Relaxed structures from a DFT study of S on N's site at the threading screw (c-type) dislocation in GaN (P63mc)

They can include metastable forms and reference structures, such as a clean host or a free molecule. Learned potentials proposed many of the starting structures, and made any amorphous part.

The defect in the dipole's cell (Ga336N335S, charge -1), relaxed in r2SCAN:
672
Lattice="17.5781 -19.2567 2.5678 20.6375 19.2567 -2.5087 0 0 10.3674" pbc="T T T"
N 16.957 10.526 -1.351
N 15.377 13.284 -1.429
N 23.301 10.569 -1.286
N 24.888 13.344 -1.288
N 20.135 10.542 -1.244
N 18.562 13.284 -1.223
N 21.724 13.319 -1.174
N 20.138 16.067 -0.995
N 23.301 16.095 -1.013
Ga 13.737 8.698 -0.924
Ga 26.482 8.773 -0.831
Ga 15.336 11.445 -0.821
Ga 15.327 5.95 -0.652
Ga 16.926 8.7 -0.683
Ga 24.905 11.496 -0.712
Ga 24.891 6.001 -0.613
Ga 20.12 8.713 -0.584
Ga 23.307 8.735 -0.634
Ga 18.532 11.443 -0.632
Ga 21.72 11.47 -0.595
Ga 16.95 14.168 -0.62
Ga 18.519 5.964 -0.49
Ga 21.708 5.981 -0.472
Ga 20.129 14.203 -0.49
Ga 23.316 14.228 -0.519
N 4.269 3.248 -0.277
Ga 16.928 3.213 -0.308
Ga 23.264 3.25 -0.267
Ga 18.535 16.937 -0.313
Ga 21.712 16.962 -0.263
Ga 20.106 3.226 -0.239
N 32.915 3.261 -0.095
Ga 12.191 0.461 0.024
Ga 15.371 0.466 0.003
Ga 18.549 0.468 0.027
N 7.503 3.235 0.045
Ga 21.717 0.48 0.052
Ga 24.861 0.51 0.051
N 9.263 0.392 0.23
Ga 2.655 2.291 0.197
Ga 16.996 -2.287 0.335
Ga 5.838 2.288 0.335
Ga 34.54 2.261 0.267
Ga 23.367 -2.264 0.406
N 28.223 -3.188 0.465
Ga 13.817 -2.285 0.489
Ga 31.366 2.247 0.506
N 9.049 5.955 0.494
N 31.215 5.966 0.525
Ga 26.549 -2.229 0.626
N 10.61 8.705 0.687
Ga 24.97 -5.013 0.786
N 8.945 -3.143 0.779
N 10.735 3.218 0.805
N 29.642 3.194 0.805
Ga 32.884 5.057 0.798
N 29.651 8.734 0.785
N 7.425 -5.915 0.931
Ga 12.239 -5.024 0.917
Ga 10.631 -2.244 0.942
Ga 9.05 2.386 0.866
Ga 7.392 5.035 0.861
N 12.211 5.947 0.97
N 28.05 5.975 1.038
N 13.78 8.696 1.032
Ga 26.557 -7.783 1.072
N 31.381 -3.194 1.081
Ga 8.978 7.782 1.141
N 26.465 8.744 1.12
N 15.381 11.431 1.132
Ga 10.645 -7.765 1.16
Ga 28.136 -5.011 1.172
N 24.886 11.504 1.241
N 5.816 -3.161 1.31
N 15.355 5.92 1.304
N 24.885 5.958 1.346
N 16.949 8.682 1.27
N 23.296 8.723 1.32
N 18.549 11.446 1.321
N 16.988 14.182 1.333
Ga 29.729 -7.792 1.429
Ga 9.06 -4.981 1.373
N 34.572 -3.24 1.434
N 13.786 3.137 1.444
Ga 10.574 5.026 1.387
N 20.123 8.7 1.369
N 21.716 11.477 1.358
N 23.306 14.255 1.435
Ga 7.468 -7.759 1.523
Ga 29.706 -2.263 1.482
N 26.504 3.178 1.456
Ga 29.696 5.01 1.46
N 18.531 5.932 1.465
N 21.708 5.947 1.482
Ga 12.152 7.789 1.531
N 20.14 14.226 1.464
Ga 31.321 -5.051 1.642
N 33.018 -0.536 1.646
N 16.951 3.166 1.648
Ga 28.097 7.817 1.617
Ga 13.744 10.536 1.631
N 18.565 16.973 1.642
N 7.166 -0.374 1.653
N 28.255 0.387 1.73
N 20.128 3.18 1.714
N 23.31 3.188 1.682
Ga 26.509 10.577 1.748
N 21.724 16.999 1.691
Ga 5.872 -5.026 1.788
N 1.051 -0.416 1.806
N 4.178 -0.391 1.783
N 36.119 -0.44 1.83
Ga 15.332 7.782 1.839
Ga 15.363 13.251 1.803
Ga 7.399 -2.253 1.885
Ga 13.737 5.028 1.872
Ga 26.513 5.059 1.93
Ga 24.913 7.813 1.901
Ga 16.94 10.523 1.88
Ga 23.323 10.561 1.945
Ga 24.923 13.324 1.941
Ga 32.954 -2.389 2.042
N 29.528 -0.336 1.995
N 12.242 0.288 1.98
N 15.401 0.394 1.959
N 18.572 0.417 1.982
N 21.759 0.426 2.008
N 24.967 0.419 2.008
Ga 28.18 2.322 2.021
Ga 18.529 7.789 2.008
Ga 21.723 7.804 2.03
Ga 20.133 10.539 1.989
Ga 18.55 13.267 2.012
Ga 12.219 2.217 2.057
Ga 16.931 5.042 2.111
Ga 23.319 5.064 2.146
Ga 21.732 13.299 2.057
N 15.464 -16.007 2.211
N 18.648 -16.011 2.203
Ga 4.253 -2.278 2.172
N 34.653 2.308 2.195
N 2.658 2.351 2.151
Ga 20.125 5.052 2.194
Ga 20.139 16.034 2.235
Ga 23.326 16.058 2.216
N 17.005 -2.338 2.29
N 20.195 -2.325 2.279
Ga 8.806 0.343 2.301
Ga 31.452 0.295 2.343
Ga 15.364 2.286 2.329
N 5.821 2.381 2.284
N 13.829 -2.363 2.44
N 23.399 -2.318 2.364
N 31.713 2.13 2.365
Ga 18.542 2.299 2.421
Ga 21.731 2.31 2.441
Ga 24.938 2.324 2.366
N 17.017 -13.278 2.467
N 20.223 -13.276 2.485
N 18.604 -5.07 2.491
N 21.802 -5.06 2.541
Ga 34.518 0.416 2.548
N 13.812 -13.267 2.611
N 18.61 -10.542 2.591
N 17.006 -7.81 2.628
N 20.207 -7.803 2.614
N 15.41 -5.082 2.59
N 26.636 -2.333 2.603
Ga 37.683 0.448 2.597
Ga 2.616 0.463 2.555
Ga 5.724 0.476 2.568
Ga 17.055 -16.969 2.736
N 23.429 -13.283 2.676
N 15.405 -10.544 2.672
N 21.815 -10.54 2.672
N 24.999 -5.046 2.741
Ga 16.992 -0.455 2.715
Ga 20.17 -0.444 2.728
N 32.85 5.095 2.745
N 13.804 -7.818 2.8
N 23.407 -7.796 2.752
Ga 13.836 -0.462 2.76
Ga 23.363 -0.426 2.771
Ga 26.575 -0.415 2.795
N 8.967 2.269 2.822
N 7.422 5.063 2.814
N 12.19 -10.54 2.922
N 25.011 -10.548 2.907
N 12.227 -5.092 2.869
N 10.676 -2.423 2.902
Ga 18.617 -14.215 3.024
N 26.59 -7.801 3.028
Ga 18.605 -3.202 2.99
Ga 21.792 -3.187 3.031
Ga 4.222 3.217 2.952
Ga 33.124 3.213 2.982
Ga 15.429 -14.221 3.074
Ga 21.798 -14.216 3.125
N 10.604 -7.77 3.117
N 28.182 -5.077 3.129
Ga 15.434 -3.214 3.075
Ga 10.712 -0.538 3.109
N 9.024 7.77 3.099
Ga 17.016 -11.467 3.216
Ga 20.201 -11.461 3.223
Ga 17.02 -5.962 3.208
Ga 20.2 -5.95 3.186
Ga 24.991 -3.16 3.2
Ga 15.425 -8.719 3.34
Ga 18.609 -8.71 3.251
Ga 21.791 -8.703 3.317
Ga 23.382 -5.938 3.313
N 9.007 -4.991 3.333
Ga 7.383 3.183 3.259
N 10.619 4.972 3.348
Ga 13.828 -11.464 3.378
Ga 23.38 -11.464 3.391
N 29.774 -7.803 3.385
Ga 13.845 -5.98 3.391
Ga 12.297 -3.244 3.371
N 29.893 -2.527 3.421
N 29.54 5 3.415
Ga 24.965 -8.709 3.532
N 7.427 -7.751 3.48
N 12.193 7.754 3.489
Ga 12.23 -8.712 3.582
Ga 26.542 -5.954 3.6
N 31.407 -5.105 3.592
N 28.036 7.826 3.563
N 13.779 10.53 3.587
Ga 10.641 -11.478 3.723
Ga 10.65 -5.936 3.739
N 5.843 -4.978 3.746
Ga 28.165 -3.245 3.696
Ga 8.974 5.93 3.719
Ga 31.221 5.89 3.748
N 26.471 10.585 3.7
N 7.431 -2.171 3.844
N 13.781 4.985 3.829
N 15.362 7.764 3.794
N 16.954 10.535 3.833
N 15.37 13.302 3.755
Ga 9.056 -8.694 3.932
Ga 28.139 -8.712 3.858
N 27.824 2.216 3.93
N 26.418 5.046 3.88
N 24.872 7.812 3.853
Ga 10.563 8.705 3.915
N 20.13 10.55 3.941
N 23.3 10.568 3.897
N 24.889 13.339 3.894
Ga 29.737 -5.969 4.007
Ga 9.077 -3.167 3.985
N 33.023 -2.363 3.994
Ga 29.7 -0.712 4.012
N 12.231 2.174 4.001
Ga 10.557 3.139 3.997
N 18.535 7.78 3.96
N 21.706 7.797 3.982
Ga 29.685 8.717 4.009
N 18.546 13.306 3.965
N 21.719 13.324 4.01
N 4.26 -2.231 4.127
N 16.945 5.012 4.065
N 20.112 5.028 4.146
N 23.271 5.043 4.097
Ga 7.473 -5.929 4.159
Ga 12.142 5.935 4.197
N 20.123 16.081 4.191
N 23.296 16.096 4.171
Ga 31.379 -3.306 4.33
N 31.407 0.135 4.286
N 15.362 2.244 4.282
N 24.805 2.279 4.302
Ga 28.053 6.003 4.277
Ga 13.737 8.703 4.26
Ga 26.493 8.75 4.346
N 18.527 2.261 4.373
N 21.679 2.271 4.389
Ga 15.334 11.458 4.362
Ga 5.897 -3.175 4.536
N 2.661 0.504 4.508
N 5.857 0.538 4.501
N 34.532 0.452 4.506
Ga 31.308 2.061 4.471
Ga 29.388 3.266 4.471
Ga 15.326 5.952 4.531
Ga 16.925 8.706 4.5
Ga 24.909 11.489 4.468
N 37.701 0.489 4.553
Ga 24.886 5.995 4.585
Ga 20.117 8.718 4.6
Ga 23.308 8.734 4.551
Ga 18.526 11.457 4.552
Ga 21.719 11.473 4.589
Ga 16.931 14.204 4.565
N 17.091 -16.923 4.689
Ga 34.553 -3.276 4.674
N 13.766 -0.513 4.715
N 16.96 -0.495 4.668
N 20.138 -0.486 4.681
N 23.294 -0.48 4.721
Ga 13.726 3.2 4.666
Ga 26.434 3.26 4.737
Ga 18.517 5.966 4.694
Ga 21.703 5.982 4.714
Ga 20.123 14.214 4.695
Ga 23.314 14.227 4.664
N 26.384 -0.49 4.755
N 18.587 -3.229 4.945
Ga 32.974 -0.599 4.925
Ga 7.508 -0.405 4.893
N 4.267 3.247 4.908
Ga 16.927 3.214 4.873
Ga 20.106 3.225 4.939
Ga 23.271 3.241 4.904
N 32.915 3.162 4.944
Ga 18.519 16.961 4.872
Ga 21.706 16.967 4.922
N 15.419 -14.175 5.033
N 18.617 -14.167 4.98
N 15.382 -3.237 5.031
N 21.79 -3.223 4.986
Ga 1.071 -0.464 5.036
Ga 4.266 -0.449 5.018
Ga 28.01 0.515 4.967
N 21.808 -14.161 5.079
N 20.203 -5.963 5.14
Ga 36.112 -0.487 5.053
N 10.461 -0.407 5.087
N 17.006 -11.434 5.17
N 20.209 -11.431 5.176
N 18.604 -8.7 5.204
N 16.997 -5.969 5.162
N 25 -3.218 5.161
Ga 12.19 0.46 5.208
Ga 15.37 0.465 5.187
Ga 18.549 0.469 5.21
Ga 21.717 0.482 5.234
Ga 24.865 0.522 5.229
N 7.501 3.235 5.23
N 13.8 -11.439 5.334
N 23.408 -11.444 5.345
N 15.398 -8.705 5.294
N 21.809 -8.7 5.271
N 13.787 -5.97 5.347
N 23.409 -5.961 5.269
N 12.16 -3.209 5.334
Ga 18.649 -16.045 5.436
N 9.261 0.39 5.414
Ga 34.49 2.246 5.437
Ga 2.653 2.289 5.382
Ga 15.527 -16.06 5.464
N 12.186 -8.714 5.54
N 25.008 -8.714 5.488
Ga 16.995 -2.288 5.519
Ga 20.181 -2.28 5.507
Ga 5.836 2.288 5.519
N 26.607 -5.955 5.56
Ga 23.368 -2.261 5.587
Ga 17.017 -13.297 5.696
Ga 20.2 -13.289 5.715
N 10.585 -11.494 5.682
N 10.585 -5.936 5.698
Ga 18.601 -5.037 5.721
N 28.226 -3.169 5.657
Ga 13.817 -2.287 5.673
N 31.16 5.939 5.716
N 9.047 5.955 5.678
Ga 18.604 -10.542 5.822
N 28.188 -8.724 5.816
Ga 20.197 -7.786 5.844
Ga 15.416 -5.045 5.821
Ga 21.788 -5.027 5.77
Ga 26.544 -2.225 5.808
Ga 13.825 -13.304 5.852
Ga 23.378 -13.296 5.903
Ga 15.417 -10.55 5.904
Ga 21.79 -10.538 5.902
N 9.011 -8.697 5.887
Ga 17.01 -7.794 5.86
N 10.61 8.708 5.871
Ga 13.821 -7.802 6.03
Ga 23.383 -7.781 5.981
N 29.779 -5.951 5.965
Ga 24.969 -5.012 5.97
N 8.944 -3.146 5.963
Ga 9.048 2.384 6.05
N 10.732 3.218 5.988
Ga 32.807 4.932 5.96
Ga 7.391 5.035 6.044
N 29.646 8.759 5.966
Ga 12.218 -10.566 6.148
Ga 24.973 -10.548 6.136
N 7.425 -5.921 6.115
Ga 12.237 -5.027 6.1
Ga 10.63 -2.246 6.126
N 28.774 3.603 6.174
N 12.209 5.948 6.153
N 27.932 6.159 6.215
N 13.778 8.699 6.215
Ga 10.643 -7.774 6.342
Ga 26.559 -7.778 6.257
N 31.358 -3.154 6.27
Ga 8.978 7.783 6.325
N 26.417 8.809 6.297
N 15.378 11.44 6.315
Ga 28.139 -4.995 6.357
N 24.868 11.529 6.421
N 5.814 -3.163 6.493
N 15.351 5.922 6.487
N 24.848 5.976 6.536
N 16.945 8.688 6.453
N 23.281 8.735 6.503
N 18.541 11.458 6.503
N 21.708 11.485 6.541
N 16.975 14.211 6.516
Ga 29.729 -7.783 6.613
Ga 9.059 -4.985 6.556
N 34.528 -3.181 6.63
N 13.781 3.138 6.627
Ga 10.573 5.026 6.57
N 18.522 5.937 6.648
N 20.115 8.708 6.552
N 20.134 14.235 6.647
N 23.298 14.265 6.618
Ga 7.468 -7.767 6.706
Ga 29.704 -2.199 6.688
N 26.223 3.165 6.683
Ga 29.542 5.18 6.679
N 21.688 5.957 6.667
Ga 12.151 7.79 6.714
Ga 31.316 -5.025 6.823
N 7.163 -0.375 6.836
N 16.937 3.167 6.83
Ga 28.052 7.928 6.807
Ga 13.744 10.54 6.814
N 18.56 16.991 6.824
N 32.892 -0.382 6.893
N 28.191 0.401 6.926
N 20.09 3.183 6.894
N 23.208 3.193 6.859
Ga 26.489 10.617 6.933
N 21.72 17.006 6.875
Ga 5.871 -5.028 6.972
N 1.036 -0.41 6.991
N 4.171 -0.39 6.967
N 36.081 -0.409 7.014
Ga 15.33 7.785 7.022
Ga 15.36 13.26 6.986
Ga 7.397 -2.255 7.069
N 15.397 0.394 7.143
Ga 13.734 5.028 7.055
Ga 26.495 5.056 7.071
Ga 24.9 7.827 7.081
Ga 16.937 10.528 7.063
Ga 23.315 10.57 7.127
Ga 24.915 13.339 7.125
Ga 32.901 -2.3 7.238
N 29.494 -0.271 7.215
N 12.24 0.289 7.163
N 18.563 0.416 7.166
N 21.739 0.422 7.193
N 24.925 0.405 7.197
Ga 12.215 2.218 7.24
Ga 27.899 2.34 7.21
Ga 18.524 7.793 7.191
Ga 21.714 7.81 7.213
Ga 20.127 10.547 7.171
Ga 18.541 13.281 7.193
Ga 21.727 13.306 7.24
N 2.64 2.353 7.336
Ga 16.925 5.043 7.294
Ga 23.296 5.065 7.322
N 15.455 -16.035 7.418
N 18.644 -16.017 7.39
Ga 4.25 -2.278 7.356
N 34.492 2.369 7.413
Ga 20.113 5.054 7.376
Ga 20.133 16.041 7.418
Ga 23.322 16.064 7.4
N 17.002 -2.341 7.473
N 20.19 -2.331 7.463
N 23.39 -2.332 7.547
Ga 8.803 0.341 7.484
Ga 15.355 2.287 7.513
N 5.814 2.38 7.467
S 31.017 2.714 7.531
N 13.828 -2.363 7.624
Ga 31.326 0.53 7.57
Ga 18.521 2.298 7.605
Ga 21.673 2.307 7.627
Ga 24.781 2.302 7.568
N 17.002 -13.287 7.65
N 20.217 -13.278 7.669
N 18.601 -5.075 7.675
N 21.799 -5.066 7.724
Ga 2.608 0.464 7.739
Ga 34.49 0.462 7.746
N 13.758 -13.315 7.807
N 18.604 -10.547 7.776
N 17 -7.817 7.813
N 20.205 -7.807 7.798
N 15.408 -5.085 7.774
N 26.629 -2.338 7.789
Ga 5.72 0.475 7.752
Ga 37.665 0.454 7.787
Ga 17.052 -16.979 7.926
N 23.427 -13.283 7.859
N 15.39 -10.561 7.858
N 21.812 -10.541 7.856
N 23.406 -7.798 7.935
N 24.999 -5.049 7.925
Ga 13.833 -0.462 7.943
Ga 16.986 -0.458 7.898
Ga 20.157 -0.451 7.912
N 32.864 5.144 7.94
N 13.801 -7.822 7.984
Ga 23.337 -0.445 7.953
Ga 26.545 -0.426 7.971
N 8.963 2.268 8.005
N 7.42 5.062 7.997
N 12.18 -10.547 8.104
N 25.011 -10.546 8.091
N 12.228 -5.09 8.052
N 10.676 -2.422 8.085
Ga 4.214 3.216 8.134
Ga 18.609 -14.218 8.206
N 26.594 -7.794 8.212
Ga 18.601 -3.206 8.174
Ga 21.786 -3.195 8.215
Ga 15.406 -14.233 8.251
Ga 21.795 -14.216 8.308
N 10.607 -7.763 8.299
N 28.193 -5.054 8.315
Ga 15.433 -3.216 8.259
Ga 10.71 -0.536 8.292
N 9.024 7.768 8.283
Ga 17.008 -11.474 8.4
Ga 20.198 -11.463 8.407
Ga 18.606 -8.714 8.434
Ga 17.017 -5.967 8.391
Ga 20.198 -5.954 8.37
Ga 24.987 -3.166 8.385
Ga 7.379 3.182 8.442
Ga 33.021 3.283 8.355
Ga 15.419 -8.73 8.523
Ga 21.79 -8.704 8.501
Ga 23.382 -5.94 8.497
N 9.008 -4.987 8.516
N 10.619 4.971 8.532
Ga 13.806 -11.493 8.556
Ga 23.38 -11.463 8.574
N 29.774 -7.796 8.569
Ga 13.844 -5.982 8.573
Ga 12.297 -3.242 8.554
N 29.916 -2.447 8.64
N 29.558 5.172 8.63
Ga 24.968 -8.706 8.715
N 7.423 -7.739 8.664
N 12.193 7.752 8.672
Ga 12.228 -8.716 8.764
Ga 26.551 -5.944 8.782
N 31.405 -5.084 8.772
N 28.026 7.877 8.764
N 13.779 10.524 8.77
Ga 10.63 -11.484 8.89
Ga 10.652 -5.931 8.922
N 5.84 -4.972 8.93
Ga 28.184 -3.216 8.877
Ga 8.973 5.928 8.902
Ga 31.277 5.971 8.932
N 26.465 10.603 8.887
Ga 28.141 -8.708 9.041
N 7.431 -2.168 9.028
N 13.781 4.984 9.013
N 26.434 5.068 9.047
N 15.362 7.761 8.978
N 24.873 7.821 9.038
Ga 9.06 -8.677 9.113
N 27.851 2.28 9.145
N 18.537 7.777 9.144
Ga 10.563 8.701 9.098
Ga 29.74 -5.961 9.191
Ga 9.078 -3.164 9.168
N 33 -2.287 9.176
N 12.231 2.173 9.184
Ga 10.557 3.138 9.181
N 16.947 5.01 9.249
N 21.708 7.795 9.166
Ga 29.692 8.739 9.196
Ga 7.473 -5.92 9.343
N 4.259 -2.228 9.311
Ga 29.749 -0.618 9.251
Ga 29.388 3.383 9.289
N 20.115 5.027 9.33
N 23.277 5.043 9.279
Ga 12.142 5.933 9.381
Ga 31.386 -3.292 9.516
N 15.363 2.244 9.466
N 24.799 2.277 9.515
Ga 28.035 6.068 9.459
N 31.385 0.47 9.602
N 18.528 2.261 9.559
N 21.681 2.271 9.58
Ga 5.896 -3.171 9.72
N 2.662 0.506 9.691
N 5.858 0.539 9.684
N 34.547 0.496 9.69
N 37.702 0.496 9.738
N 17.045 -16.917 9.879
Ga 34.537 -3.242 9.851
N 13.767 -0.512 9.899
N 16.961 -0.495 9.852
N 20.138 -0.486 9.866
N 23.293 -0.484 9.906
N 26.391 -0.48 9.932
Ga 13.726 3.2 9.851
Ga 26.4 3.281 9.879
N 18.587 -3.229 10.128
Ga 32.938 -0.512 10.077
Ga 7.509 -0.403 10.077
N 15.418 -14.16 10.208
N 18.614 -14.167 10.161
N 15.383 -3.235 10.214
N 21.79 -3.225 10.171
Ga 1.071 -0.459 10.221
Ga 36.11 -0.476 10.244
Ga 4.266 -0.447 10.202
Ga 27.999 0.533 10.154
N 21.806 -14.162 10.262
N 16.998 -5.966 10.345
N 20.203 -5.963 10.324
N 25.001 -3.216 10.346
N 10.462 -0.406 10.27
N 17.007 -11.432 10.354
N 20.208 -11.432 10.36
N 18.606 -8.699 10.387
N 13.806 -11.413 10.51
N 23.407 -11.446 10.528
N 15.402 -8.696 10.476
N 21.809 -8.7 10.455
N 13.789 -5.964 10.53
N 23.409 -5.961 10.453
N 12.161 -3.207 10.517
Ga 15.465 -16.046 10.629
Ga 18.626 -16.044 10.618
N 12.191 -8.696 10.721
N 25.007 -8.716 10.671
N 26.605 -5.961 10.74
Ga 20.181 -2.28 10.691
Ga 17.019 -13.296 10.879
Ga 20.198 -13.291 10.898
N 10.593 -11.445 10.852
N 10.586 -5.93 10.881
Ga 18.602 -5.035 10.905
Ga 13.846 -13.271 11.017
Ga 18.606 -10.541 11.005
N 28.187 -8.728 10.999
Ga 17.013 -7.79 11.043
Ga 20.198 -7.786 11.028
Ga 15.418 -5.041 11.004
Ga 21.788 -5.028 10.954
Ga 23.376 -13.298 11.086
Ga 15.424 -10.538 11.085
Ga 21.79 -10.539 11.085
N 9.011 -8.682 11.071
N 29.78 -5.961 11.148
Ga 13.826 -7.793 11.213
Ga 23.383 -7.782 11.164
Ga 24.972 -10.55 11.319
Ga 12.23 -10.541 11.33
